Relaxed structures: PbTi on amorphous HfO2

The learned potential PET-MAD made the oxide and the electrode by melting and quenching. DFT then relaxed the atoms toward forces of 0.1 eV/Å.

A periodic stack of oxide and electrode (Hf42O84Pb26Ti25), relaxed in r2SCAN:
177
Lattice="10.5 0 0 0 10.5 0 0 0 26.0364" pbc="T T T"
O 8.309 2.843 0.082
Hf 3.43 5.776 0.136
O 9.876 10.156 0.099
Hf 4.706 0.36 0.183
O 6.619 9.85 0.623
Hf 6.422 6.91 0.744
O 0.657 2.378 0.998
O 9.937 7.857 1.101
O 5.161 5.675 1.527
O 2.893 4.435 1.63
O 0.052 4.873 1.594
O 4.086 9.597 1.588
O 2.89 7.003 1.757
O 1.38 10.223 1.795
O 8.404 0.556 2.059
O 5.381 1.323 2.054
O 7.98 6.364 2.054
Hf 10.059 9.577 2.242
O 6.106 7.959 2.549
Hf 1.377 3.501 2.551
Hf 9.976 6.489 2.613
Hf 6.245 9.953 2.657
Hf 2.71 8.798 2.942
Hf 3.831 5.64 3.153
O 0.768 8.02 3.182
O 2.27 1.865 3.42
Hf 4.242 1.726 3.644
O 8.642 8.46 3.561
O 10.271 3.01 3.726
Hf 8.569 1.745 3.787
O 4.526 3.704 3.792
Hf 7.249 6.897 3.911
O 4.67 10.175 4.016
O 9.951 0.11 4.148
O 2.041 4.953 4.098
O 7.424 3.288 4.157
O 3.588 7.424 4.238
O 9.033 5.836 4.32
O 7.219 0.265 4.364
O 5.612 5.844 4.53
O 2.022 9.947 4.733
Hf 0.966 1.319 5.129
O 6.628 8.309 5.325
Hf 5.842 3.837 5.433
Hf 8.732 9.406 5.42
O 5.239 1.812 5.462
Hf 9.122 4.132 5.516
O 9.383 2.038 5.717
Hf 5.685 10.258 5.905
O 2.104 2.731 5.958
Hf 2.065 4.677 6.143
Hf 4.566 7.062 6.097
O 10.245 8.489 6.187
O 7.434 4.598 6.376
O 0.174 4.798 6.484
O 4.338 4.917 6.531
Hf 1.693 8.921 6.478
O 4.013 9.052 6.47
O 2.481 6.84 6.7
O 0.985 0.341 6.907
O 7.547 10.253 6.878
Pb 4.389 1.773 8.255
Ti 4.172 9.346 8.447
Ti 4.785 4.885 8.522
Pb 6.455 7.326 8.541
Ti 1.556 0.833 8.651
Ti 2.713 6.715 8.691
Ti 6.9 10.333 8.687
Pb 7.262 2.912 8.895
Pb 10.335 7.099 9.099
Pb 2.159 3.939 9.541
Pb 9.518 10.032 9.849
Ti 1.95 9.081 10.057
Pb 9.991 2.554 10.494
Pb 8.265 5.648 10.78
Pb 4.816 0.007 10.92
Pb 4.472 7.053 10.961
Ti 7.095 8.688 11.112
Ti 2.348 1.541 11.238
Pb 5.451 3.374 11.217
Pb 1.264 6.373 11.801
Ti 7.329 0.896 11.957
Ti 9.673 8.283 12.132
Ti 3.06 4.064 12.466
Ti 10.014 0.469 12.684
Pb 2.043 9.612 13.043
Ti 5.115 8.893 13.319
Ti 4.479 1.589 13.426
Pb 9.149 3.332 13.525
Pb 7.451 6.701 13.57
Ti 1.5 2.318 13.809
Ti 7.966 9.488 14.002
Ti 6.271 3.861 14.115
Pb 4.131 6.211 14.192
Ti 1.237 5.049 14.273
Ti 7.041 1.359 14.691
Ti 10.426 8.162 14.66
Ti 3.695 3.531 15.292
Ti 2.872 8.522 15.444
Pb 9.993 0.734 15.527
Pb 3.059 0.83 16.004
Pb 5.566 9.552 16.072
Pb 9.941 5.692 16.377
Pb 8.153 7.95 16.695
Pb 8.128 3.239 16.817
Pb 1.226 3.25 16.89
Pb 5.624 4.98 16.957
Ti 5.58 1.937 17.068
Pb 2.642 6.141 17.083
Ti 7.829 0.363 17.288
Pb 0.625 9.112 17.442
Ti 5.852 7.545 18.415
O 4.877 1.767 18.896
Hf 3.734 3.407 19.087
O 8.042 0.085 19.195
O 5.465 9.091 19.578
O 10.265 5.42 19.653
Hf 6.108 0.483 19.81
O 7.232 7.128 19.751
O 2.47 4.807 19.98
O 4.722 6.768 19.992
O 2.406 2.228 20.103
Hf 0.713 3.738 20.082
Hf 9.772 0.154 20.193
O 10.002 2.131 20.49
Hf 8.885 6.366 20.642
O 1.22 10.101 20.564
O 4.89 4.124 20.67
O 9.544 8.579 20.936
O 8.1 4.615 21.139
O 6.846 1.76 21.19
Hf 5.944 7.923 21.235
Hf 3.637 5.753 21.326
O 4.663 0.525 21.486
Hf 2.731 0.702 21.474
Hf 6.526 3.64 21.746
Hf 0.98 8.417 21.741
O 1.89 6.665 21.864
O 6.805 9.689 21.874
O 0.608 3.787 22.09
O 9.378 0.391 22.175
O 7.568 7.252 22.364
O 9.955 6.391 22.461
O 2.655 9.289 22.486
O 4.547 7.316 22.591
Hf 9.656 2.372 22.774
Hf 8.551 9.081 22.938
O 3.061 4.653 22.966
Hf 6.15 0.824 23.097
O 2.309 1.669 23.079
O 5.139 2.671 23.28
O 7.656 2.465 23.363
O 6.656 4.88 23.36
Hf 1.06 5.349 23.382
O 0.099 8.874 23.433
O 9.457 4.171 23.911
Hf 8.385 6.006 23.876
Hf 3.565 8.401 24.102
Hf 3.295 3.041 24.168
O 7.724 10.429 24.183
O 4.781 10.042 24.314
O 10.435 1.835 24.584
O 2.192 6.855 24.725
O 8.621 7.897 24.659
Hf 6.544 3.63 24.96
O 1.658 4.105 25.022
O 10.314 6.019 25.076
Hf 0.214 8.021 25.298
O 1.969 9.375 25.264
O 6.152 1.601 25.391
O 4.593 4.197 25.391
O 4.769 7.287 25.511
O 7.351 5.478 25.646
O 3.114 1.54 25.751
Hf 10.178 3.779 25.828
Hf 1.205 0.691 25.895
Hf 8.045 0.766 26.009

A periodic stack of oxide and electrode (Hf42O84Pb26Ti25), relaxed in r2SCAN:
177
Lattice="10.5 0 0 0 10.5 0 0 0 26.3019" pbc="T T T"
O 0.846 1.01 0.027
Hf 5.424 3.104 0.205
O 9.405 8 0.298
Hf 7.701 0.119 0.369
O 4.643 1.227 0.551
O 7.234 2.029 0.69
O 1.032 5.749 0.775
Hf 2.479 7.449 0.854
O 3.844 9.032 0.91
O 3.786 3.434 1.429
Hf 5.57 8.274 1.64
O 9.343 10.392 1.602
O 4.165 6.608 1.692
O 7.037 6.806 1.681
O 2.396 0.837 1.824
O 9.573 3.121 1.821
O 6.103 4.048 1.92
Hf 0.38 1.346 1.997
O 1.322 8.474 2.063
O 6.658 9.966 2.115
Hf 9.896 8.41 2.33
Hf 0.223 4.774 2.484
O 9.425 6.368 2.604
Hf 4.054 1.635 2.668
Hf 7.607 2.853 2.663
Hf 4.152 4.866 2.753
O 1.123 2.921 3.173
O 2.156 5.465 3.165
O 6.042 1.605 3.357
O 0.478 0.269 3.731
Hf 7.479 6.437 3.678
O 5.874 8.081 3.775
O 8.442 8.581 3.839
O 8.501 1.378 3.949
O 8.092 4.4 3.891
O 3.682 3.179 4.002
O 3.628 0.237 4.071
Hf 7.094 10.339 4.061
O 5.515 5.446 4.189
O 0.421 7.988 4.339
O 3.015 7.832 4.539
O 0.214 4.93 4.638
Hf 1.923 9.674 4.73
Hf 1.805 3.292 5.018
Hf 1.613 6.404 5.008
Hf 9.835 0.954 5.511
O 8.408 6.531 5.486
Hf 4.708 8.338 5.501
O 5.718 10.18 5.515
O 2.177 1.503 5.751
O 2.829 4.941 5.808
Hf 8.883 4.481 5.931
Hf 9.506 8.256 5.852
O 8.336 10.045 5.913
O 10.307 2.851 6.004
Hf 4.962 4.872 6.063
O 0.414 9.805 6.121
Hf 4.153 0.964 6.15
O 6.914 4.385 6.358
O 3.28 9.564 6.351
O 4.885 2.817 6.507
O 5.013 6.789 6.61
O 0.464 6.841 6.675
Ti 6.671 2.879 7.607
Ti 7.831 0.357 7.695
Ti 9.521 2.505 8.045
Ti 0.058 6.191 8.414
Pb 5.277 0.388 8.893
Pb 8.43 8.027 8.891
Pb 1.442 3.731 9.092
Pb 2.006 8.168 9.442
Pb 8.264 4.571 9.552
Pb 2.252 0.826 9.742
Pb 4.734 3.991 9.679
Pb 9.653 0.275 9.975
Ti 7.406 1.934 10.302
Pb 5.07 7.294 10.745
Ti 6.855 9.505 10.692
Ti 2.491 5.608 10.873
Pb 9.843 6.499 11.365
Ti 10.302 2.938 11.477
Ti 2.795 2.855 12.021
Pb 4.671 0.354 12.178
Pb 6.073 3.317 12.489
Pb 2.034 8.153 12.548
Ti 8.283 1.197 12.823
Ti 4.273 5.431 12.885
Pb 8.302 8.842 12.979
Pb 0.822 0.766 13.072
Ti 7.157 6.104 13.22
Pb 1.22 4.76 13.4
Ti 5.008 8.096 13.779
Pb 8.625 3.745 14.421
Ti 9.765 6.562 14.656
Ti 2.605 9.686 14.926
Ti 2.653 6.906 15.03
Pb 3.425 3.375 15.138
Ti 10.221 9.398 15.141
Pb 6.005 10.483 15.329
Ti 0.604 2.351 15.452
Ti 7.566 7.92 15.503
Pb 5.545 5.834 15.574
Ti 8.544 1.124 15.767
Ti 4.42 8.351 16.532
Pb 0.913 5.125 16.852
Pb 6.37 2.904 17.019
Pb 3.271 0.577 17.225
Ti 1.552 8.242 17.199
Ti 9.285 3.293 17.421
Pb 0.196 0.462 17.649
Pb 8.523 6.315 17.573
Ti 8.372 9.401 17.666
Pb 3.559 5.879 17.958
O 7.385 10.013 19.285
O 9.425 3.001 19.36
O 2.294 2.901 19.827
Hf 7.96 1.477 19.863
O 5.529 1.673 19.965
O 5.145 7.794 20.083
Hf 3.424 1.322 20.154
Ti 3.215 8.162 20.227
O 5.584 4.545 20.389
Hf 8.684 4.851 20.393
Hf 0.589 2.488 20.63
O 1.555 0.56 20.725
O 0.216 4.737 20.686
Hf 5.958 9.626 20.659
O 3.997 9.909 20.729
O 7.439 6.494 20.755
O 3.039 6.379 20.873
O 9.534 0.954 21.123
O 7.746 3.231 21.136
O 10.066 7.693 21.258
Hf 5.32 6.176 21.361
Hf 5.673 2.985 21.619
Hf 1.126 6.262 21.641
Hf 0.274 9.731 21.616
O 6.928 0.683 21.67
O 1.986 8.403 21.851
O 3.877 2.09 22.04
Hf 8.325 7.417 22.328
O 6.503 8.575 22.346
O 9.06 5.427 22.505
O 1.108 2.523 22.583
O 4.405 4.529 22.653
O 9.043 9.463 22.82
O 6.563 5.746 23.103
O 1.8 5.153 23.164
O 4.361 7.299 23.24
Hf 7.946 0.957 23.355
Hf 2.861 3.239 23.433
O 6.658 2.726 23.47
O 0.851 10.148 23.548
O 0.521 7.297 23.85
O 9.173 2.553 23.88
Hf 8 4.277 23.86
Hf 2.588 8.223 23.879
Hf 5.823 8.762 24.345
Hf 4.869 5.573 24.408
O 8.151 7.756 24.38
Hf 0.49 1.664 24.473
O 6.666 0.134 24.603
O 2.647 1.515 24.587
O 3.976 9.539 24.567
Hf 10.02 8.891 24.779
O 1.092 3.546 25.026
O 9.176 0.254 25.106
O 4.106 3.834 25.097
Hf 0.791 5.458 25.054
O 2.8 6.569 25.228
O 9.194 5.338 25.281
O 6.65 4.69 25.478
O 5.706 7.037 25.517
O 1.635 8.889 25.682
Hf 7.75 6.675 26.075
Hf 2.892 0.254 26.181
O 6.761 8.86 26.294

A periodic stack of oxide and electrode (Hf42O84Pb26Ti25), relaxed in r2SCAN:
177
Lattice="10.5 0 0 0 10.5 0 0 0 27.1761" pbc="T T T"
O 0.892 0.823 0.106
O 6.179 1.153 0.085
Hf 0.946 4.474 0.463
O 7.565 3.231 0.789
Hf 5.797 9.807 0.868
O 6.837 5.75 1.232
O 9.364 6.451 1.191
O 4.487 3.028 1.346
O 10.029 3.355 1.362
O 1.547 6.354 1.356
O 3.831 0.341 1.547
Hf 10.022 1.108 1.542
O 7.151 8.284 1.527
O 4.121 6.617 1.637
O 1.976 9.08 1.568
O 9.696 9.557 1.791
Hf 6.256 2.152 1.909
O 2.211 4.033 2.038
Hf 8.407 4.645 2.111
Hf 0.224 7.845 2.084
O 7.096 0.295 2.197
O 1.256 1.281 2.615
O 5.037 8.913 2.629
Hf 5.924 6.981 2.67
Hf 3.172 2.402 2.97
Hf 2.88 5.709 3.127
Hf 3.222 9.442 3.09
O 7.692 2.934 3.247
Hf 8.136 9.568 3.4
O 9.461 0.8 3.642
O 5.106 1.746 3.571
O 1.98 7.737 3.581
O 9.597 5.145 3.68
O 6.924 5.399 3.684
O 9.725 7.923 3.863
O 3.985 4.107 4.038
O 7.182 7.955 4.102
O 4.485 6.732 4.225
O 3.049 0.562 4.258
Hf 0.824 1 4.627
O 1.786 2.857 4.605
O 1.673 5.508 4.757
O 7.251 0.255 4.912
Hf 8.408 6.467 4.897
Hf 8.151 2.087 4.982
O 0.915 9.645 5.334
Hf 5.051 0.861 5.39
Hf 6.16 4.548 5.459
Hf 1.122 7.627 5.459
Hf 0.05 4.349 5.555
O 10.037 2.262 5.681
O 8.292 4.302 5.702
O 4.811 9.34 5.652
O 6.367 2.541 5.86
Hf 3.023 3.808 6.03
O 6.69 6.426 6.126
O 10.069 6.378 6.093
Hf 4.704 7.4 6.084
O 3.828 2.053 6.4
O 4.522 5.105 6.503
O 2.766 7.485 6.486
O 1.349 4.11 7.002
Pb 9.039 8.329 8.467
Pb 7.221 5.596 9.35
Pb 6.641 10.137 9.516
Pb 9.558 3.236 9.559
Pb 4.86 7.627 10.131
Pb 3.411 4.729 10.194
Pb 1.802 8.851 10.197
Pb 0.002 6.222 10.28
Pb 1.546 1.628 10.734
Pb 6.654 2.803 10.875
Pb 9.479 10.144 10.883
Pb 4.328 0.178 11.532
Ti 7.709 7.639 11.491
Ti 8.609 4.932 12.184
Ti 5.821 5.606 12.241
Ti 0.92 4.137 12.254
Ti 9.348 2.203 12.352
Ti 7.248 0.098 12.752
Pb 3.863 3.373 13.046
Pb 3.055 6.521 13.013
Ti 5.628 8.425 13.198
Ti 0.165 6.571 13.376
Pb 1.76 9.513 13.448
Ti 9.132 8.677 13.669
Ti 6.867 3.438 13.824
Ti 1.431 1.983 14.132
Ti 7.456 6.465 14.161
Ti 9.776 4.081 14.435
Pb 5.345 0.753 14.71
Pb 9.031 1.229 14.925
Ti 1.871 4.603 14.998
Ti 4.955 5.342 15.007
Ti 7.58 9.223 15.555
Ti 1.94 7.584 15.835
Ti 9.659 6.98 15.882
Ti 0.225 9.668 15.917
Ti 3.836 2.829 15.962
Pb 4.804 8.11 15.966
Ti 2.852 10.416 16.108
Pb 7.402 4.168 16.538
Ti 1.177 2.01 16.718
Pb 0.035 4.635 17.514
Pb 3.286 5.312 17.589
Pb 6.687 6.686 18.005
Pb 6.025 10.232 17.967
Pb 9.001 1.314 18.073
Pb 9.124 8.661 18.202
Pb 3.44 1.307 18.571
Ti 1.09 7.122 18.586
Ti 3.512 8.097 18.675
Ti 1.161 10.037 18.668
O 0.857 6.735 20.507
O 3.842 7.92 20.557
O 0.733 10.341 20.564
O 4.185 4.288 20.764
O 6.707 2.93 21.04
O 1.179 3.188 20.984
O 6.468 6.492 21.007
Hf 4.697 2.489 21.072
O 9.267 4.921 21.194
Hf 0.365 8.476 21.396
O 6.014 9.849 21.503
Hf 0.707 4.982 21.572
Hf 4.34 6.117 21.616
O 8.915 8.645 21.601
Hf 7.425 4.834 21.727
Hf 0.756 1.49 21.782
O 3.198 1.016 21.901
Hf 4.04 9.51 21.94
Hf 7.071 8.222 22.031
O 9.314 1.511 22.157
O 2.579 5.687 22.543
O 2.026 9.063 22.576
Hf 7.399 1.793 22.707
O 4.933 7.77 22.9
O 5.256 1.976 22.973
O 5.467 5.129 22.984
O 7.915 6.174 23.325
O 0.13 7.509 23.413
O 7.62 3.585 23.474
O 0.402 4.801 23.566
O 1.389 1.915 23.656
O 7.097 8.835 23.948
O 4.396 10.046 23.927
Hf 3.468 1.457 24.017
O 3.44 3.541 24.472
Hf 2.257 5.191 24.527
Hf 1.347 8.741 24.513
O 7.466 0.965 24.555
Hf 6.526 5.082 24.645
Hf 9.619 6.115 24.586
O 10.228 10.175 24.574
O 2.996 7.198 24.921
Hf 5.243 8.446 24.856
O 2.173 0.016 25.054
Hf 8.4 9.767 25.303
Hf 0.388 1.584 25.422
O 9.455 2.876 25.508
O 5.903 6.671 25.716
O 9.09 7.839 25.743
O 5.898 3.53 25.785
O 8.199 5.36 25.876
O 0.697 5.727 25.913
O 3.782 1.392 26.114
Hf 7.642 2.322 26.163
O 1.653 3.113 26.377
O 6.748 9.03 26.389
O 1.51 8.5 26.516
Hf 4.015 3.294 26.557
O 3.156 5.18 26.575
O 8.865 0.701 26.824
O 4.219 8.844 26.8
Hf 7.674 7.045 27.066
Hf 2.935 7.121 27.129
Hf 2.607 10.299 27.093

A periodic stack of oxide and electrode (Hf42O84Pb26Ti25), relaxed in r2SCAN:
177
Lattice="10.5 0 0 0 10.5 0 0 0 26.7882" pbc="T T T"
Hf 5.943 4.472 0.011
Hf 3.251 2.098 0.18
O 9.233 8.641 0.207
O 4.64 0.468 0.305
Hf 3.566 7.178 0.373
Hf 7.598 7.296 0.61
O 1.295 1.631 0.661
O 9.161 3.178 0.971
O 9.453 6.292 1.139
O 7.279 10.187 1.142
O 5.94 2.88 1.399
O 1.828 6.49 1.356
O 5.663 7.761 1.39
O 4.324 5.57 1.462
O 3.345 8.85 1.629
Hf 7.778 1.784 1.67
O 7.068 5.457 1.66
O 0.779 9.659 1.692
O 3.268 3.33 1.802
Hf 5.255 9.829 1.865
Hf 9.319 9.401 2.181
Hf 9.145 4.72 2.329
Hf 2.562 5.091 2.549
O 8.001 7.9 2.648
O 3.576 0.849 2.752
O 0.627 4.185 2.861
O 8.96 0.681 2.956
O 6.173 0.973 2.991
Hf 4.779 2.6 3.146
Hf 5.625 6.129 3.059
Hf 2.257 9.906 3.106
O 7.964 3.192 3.154
O 5.019 9.31 3.825
O 5.76 4.336 3.876
O 3.675 6.221 3.904
O 1.054 0.797 4.12
O 10.04 8.826 4.053
O 9.001 5.623 4.196
Hf 0.996 2.769 4.308
O 2.949 3.653 4.291
O 6.243 7.123 4.727
Hf 8.266 7.634 4.669
O 2.479 8.788 4.816
O 9.65 2.568 4.943
Hf 6.121 0.249 4.985
O 7.776 9.546 5.02
Hf 9.439 0.431 5.051
O 5.412 2.169 5.087
Hf 7.349 3.207 5.075
O 1.208 6.248 5.353
Hf 4.37 8.059 5.432
O 7.691 1.347 5.775
Hf 2.712 5.064 5.798
O 1.011 3.858 6.046
Hf 0.79 8.292 6.035
Hf 9.867 5.162 6.08
O 9.485 7.173 6.28
O 8.075 4.413 6.409
O 5.075 9.757 6.353
O 10.451 10.037 6.448
O 3.949 6.426 6.558
O 1.83 7.888 7.616
Ti 5.133 9.325 8.207
Ti 3.443 7.232 8.277
Pb 2.919 3.983 8.703
Pb 6.78 7.007 8.688
Pb 5.106 1.756 8.998
Pb 2.621 10.182 9.512
Pb 10.351 4.67 9.707
Pb 9.259 1.693 9.946
Pb 9.96 7.776 10.113
Pb 7.326 9.7 10.279
Pb 4.63 5.66 10.623
Ti 2.186 2.206 10.823
Ti 4.7 8.502 10.854
Ti 7.188 6.979 11.572
Pb 7.654 4.052 11.728
Ti 2.137 4.734 11.675
Pb 4.777 1.062 11.843
Pb 0.591 0.239 12.186
Ti 0.003 3.204 12.574
Pb 1.655 7.512 12.636
Ti 9.814 5.785 12.728
Ti 9.162 8.516 12.917
Ti 6.341 9.211 13.09
Ti 4.574 3.989 13.327
Ti 4.374 6.964 13.32
Pb 8.214 1.264 13.399
Ti 2.652 2.021 13.604
Ti 3.523 9.568 13.557
Ti 2.021 4.765 14.326
Pb 7.044 6.351 14.297
Ti 5.205 0.954 14.656
Ti 0.553 9.654 14.796
Ti 9.165 4.198 15.009
Pb 10.297 6.879 15.508
Ti 2.618 7.799 15.483
Pb 0.668 2.134 15.63
Ti 5.155 8.609 15.567
Ti 4.501 5.659 15.731
Pb 6.58 3.306 15.826
Ti 3.718 2.99 15.859
Pb 8.067 9.626 15.86
Ti 2.964 0.076 16.024
Pb 2.039 5.128 17.33
Ti 8.86 1.781 17.367
Pb 6.89 6.754 17.472
Ti 0.465 10.238 17.643
Pb 5.507 0.616 17.668
Pb 9.407 4.949 18.003
Pb 3.76 7.785 18.079
Pb 2.511 1.841 18.401
Pb 4.932 4.256 18.431
O 8.775 1.881 19.203
O 0.367 9.828 19.54
Hf 0.011 1.382 20.264
O 0.748 6.49 20.483
Hf 7.21 1.76 20.721
O 7.485 3.727 20.783
O 0.38 3.22 20.863
O 5.944 6.316 20.888
Hf 0.196 8.288 20.897
O 5.247 1.898 21.139
O 2.962 4.928 21.07
Hf 4.098 6.699 21.057
O 3.847 8.664 21.094
O 6.452 10.127 21.127
O 8.793 8.04 21.178
O 8.858 0.604 21.36
O 2.935 1.086 21.589
Hf 3.659 3.039 21.553
Hf 0.87 4.964 21.718
Hf 7.586 5.448 21.675
Hf 4.548 10.311 21.893
O 0.538 0.878 22.275
Hf 7.591 9.084 22.374
O 9.481 5.277 22.567
O 0.99 8.374 22.654
O 7.397 1.899 22.852
O 2.217 3.107 23.13
O 7.209 7.205 23.113
O 4.585 3.928 23.167
O 4.102 6.882 23.197
Hf 9.356 1.302 23.293
O 7.044 4.617 23.398
O 1.765 5.731 23.381
Hf 2.135 1.074 23.512
O 5.719 9.274 23.499
O 3.138 9.705 23.52
O 4.479 1.292 23.704
O 8.629 10.005 23.935
Hf 2.325 7.795 23.986
Hf 6.067 2.761 24.096
O 9.502 3.047 24.364
Hf 3.067 4.595 24.521
Hf 5.748 7.208 24.48
Hf 8.757 5.057 24.554
O 0.386 1.004 24.799
O 9.569 6.868 24.899
Hf 4.667 10.283 25.086
O 6.514 0.865 25.288
O 4.101 8.314 25.514
O 2.693 0.54 25.602
O 4.717 5.756 25.646
O 7.197 3.492 25.656
O 2.288 6.317 25.67
O 1.27 8.57 25.693
O 4.557 3.207 25.784
O 2.022 3.352 25.778
O 7.198 6.013 25.858
O 6.719 8.51 25.851
Hf 7.911 10.111 25.866
O 10.324 4.782 26.01
Hf 0.002 2.806 26.171
Hf 0.275 6.757 26.398
Hf 0.845 10.37 26.492
O 9.341 0.808 26.78

A periodic stack of oxide and electrode (Hf42O84Pb26Ti25), relaxed in r2SCAN:
177
Lattice="10.5 0 0 0 10.5 0 0 0 26.6154" pbc="T T T"
Hf 2.543 4.761 0.004
Hf 6.31 3.948 0.078
Hf 1.408 1.171 0.205
O 8.153 5.176 0.544
Hf 0.253 8.307 0.551
Hf 8.044 1.084 0.667
O 9.97 1.966 0.664
O 6.096 2.057 0.94
O 1.63 9.764 1.052
O 9.4 9.811 1.147
O 0.128 4.466 1.46
O 1.657 7.298 1.617
O 7.155 7.348 1.662
O 6.901 10.16 1.726
O 4.304 9.134 1.79
O 2.665 5.029 1.937
O 1.519 1.921 2.111
O 9.682 7.107 2.088
O 6.262 4.473 2.168
O 8.143 2.369 2.409
Hf 8.419 8.751 2.539
Hf 10.142 2.831 2.642
Hf 7.909 5.638 2.578
O 4.422 1.125 2.831
Hf 2.583 8.725 2.781
Hf 1.055 5.682 2.903
Hf 6.02 2.575 2.978
Hf 5.543 9.972 3.284
O 9.354 4.601 3.613
Hf 2.7 1.916 3.681
O 1.912 10.349 3.715
O 1.381 3.668 3.908
O 7.087 8.993 4.064
O 9.731 9.108 4.082
O 4.314 3.175 4.173
O 1.781 7.291 4.161
O 6.601 1.084 4.28
O 9.828 1.672 4.311
O 7.95 6.621 4.402
O 4.227 8.806 4.397
O 6.955 3.638 4.947
Hf 0.357 0.015 5.06
O 5.199 5.978 5.053
Hf 8.107 1.88 5.434
O 0.451 5.442 5.435
O 1.77 1.668 5.48
Hf 5.067 4.182 5.713
Hf 8.89 5.378 5.687
Hf 8.22 8.64 5.711
Hf 1.169 3.56 6
Hf 4.793 7.623 5.957
O 8.863 0.034 6.077
Hf 1.146 7.283 6.132
O 9.476 3.398 6.294
O 1.068 9.229 6.344
O 3.016 4.279 6.448
O 9.506 7.236 6.419
O 6.499 8.341 6.597
O 3.03 7.04 6.812
O 7.937 5.134 7.635
Ti 3.32 5.436 8.023
Pb 6.627 1.555 8.062
Ti 8.797 3.414 8.298
Ti 6.248 4.721 8.496
Pb 1.017 2.299 8.731
Pb 1.108 9.402 9.098
Pb 0.657 5.697 9.187
Pb 5.083 7.257 9.456
Pb 8.503 8.445 9.505
Pb 4.323 10.267 9.567
Pb 4.154 3.036 9.654
Ti 9.244 0.864 10.047
Ti 8.132 5.537 10.064
Ti 7.242 2.912 10.545
Ti 10.068 3.356 11.007
Ti 2.537 7.351 11.124
Ti 1.684 1.248 11.201
Ti 5.459 5.199 11.322
Ti 2.224 4.599 11.435
Pb 7.08 10.404 11.813
Ti 10.301 6.381 11.862
Pb 0.084 9.273 11.956
Pb 7.522 7.135 12.403
Pb 4.723 2.888 12.815
Pb 3.749 9.898 12.753
Pb 7.902 4.059 12.961
Ti 9.643 1.372 13.088
Ti 2.016 1.892 13.226
Pb 3.913 6.383 13.425
Pb 0.532 4.254 13.777
Ti 1.206 7.183 14.064
Ti 6.074 8.752 14.244
Ti 8.907 8.796 14.354
Ti 6.305 5.629 14.841
Pb 1.118 9.996 14.785
Pb 7.083 0.815 14.915
Ti 9.146 6.101 14.947
Ti 3.199 4.029 15.089
Ti 3.914 1.392 15.312
Ti 8.648 3.278 15.621
Ti 1.206 2.179 15.702
Pb 3.724 8.164 16.044
Pb 5.726 3.337 16.655
Pb 7.11 7.89 16.741
Pb 9.496 0.545 16.943
Pb 10.476 7.714 16.993
Pb 0.313 4.331 17.333
Ti 7.902 5.264 17.38
Pb 2.384 0.174 17.513
Pb 3.778 5.689 17.693
Ti 2.897 3.025 17.853
O 7.493 5.324 19.225
O 2.998 2.278 19.665
O 0.56 6.356 20.163
Hf 7.222 7.19 20.152
O 5.274 7.371 20.328
O 8.905 8.311 20.437
Hf 2.054 0.495 20.532
O 7.736 1.644 20.492
O 9.598 3.813 20.546
Hf 7.654 3.733 20.639
O 2.347 8.853 20.594
O 0.108 10.292 20.553
O 4.138 0.1 20.701
O 5.555 3.097 20.695
Hf 0.433 8.186 20.788
O 6.665 9.674 20.761
Hf 0.772 4.637 20.981
Hf 5.904 1.041 21.243
O 2.893 4.944 21.306
Hf 8.615 10.299 21.346
Hf 3.656 3.121 21.406
Hf 4.3 8.668 21.362
O 1.518 2.504 21.608
O 7.404 5.865 21.659
O 2.005 0.178 22.602
O 7.708 3.557 22.645
O 9.56 1.179 22.723
O 4.533 1.788 22.704
O 0.503 8.081 22.806
O 7.044 0.749 22.884
O 0.773 5.405 22.899
O 3.159 7.667 22.996
O 8.539 9.162 22.974
O 5.278 8.986 23.132
O 4.915 5.752 23.195
Hf 2.835 5.508 23.294
Hf 0.775 1.758 23.381
Hf 6.87 5.273 23.511
O 3.003 3.521 23.67
Hf 1.931 9.157 23.957
Hf 8.116 2.13 24.059
O 6.929 7.326 24.133
Hf 7.029 9.555 24.138
Hf 10.229 6.739 24.305
O 9.996 2.954 24.419
Hf 4.794 7.42 24.536
O 6.156 3.332 24.567
O 8.646 5.446 24.634
Hf 4.43 2.28 24.714
O 1.032 0.385 24.933
O 5.537 0.584 25.081
O 3.223 6.126 25.224
O 8.12 0.417 25.338
O 1.013 8.051 25.315
O 3.526 8.988 25.288
O 0.61 5.556 25.681
O 5.914 5.754 25.726
O 9.16 7.81 25.804
O 6.026 8.605 25.948
O 8.021 2.91 26.06
O 1.471 3.137 26.131
O 3.363 1.157 26.246
Hf 9.864 3.999 26.185
O 4.248 3.715 26.33
Hf 7.432 6.969 26.259
Hf 4.604 10.068 26.543
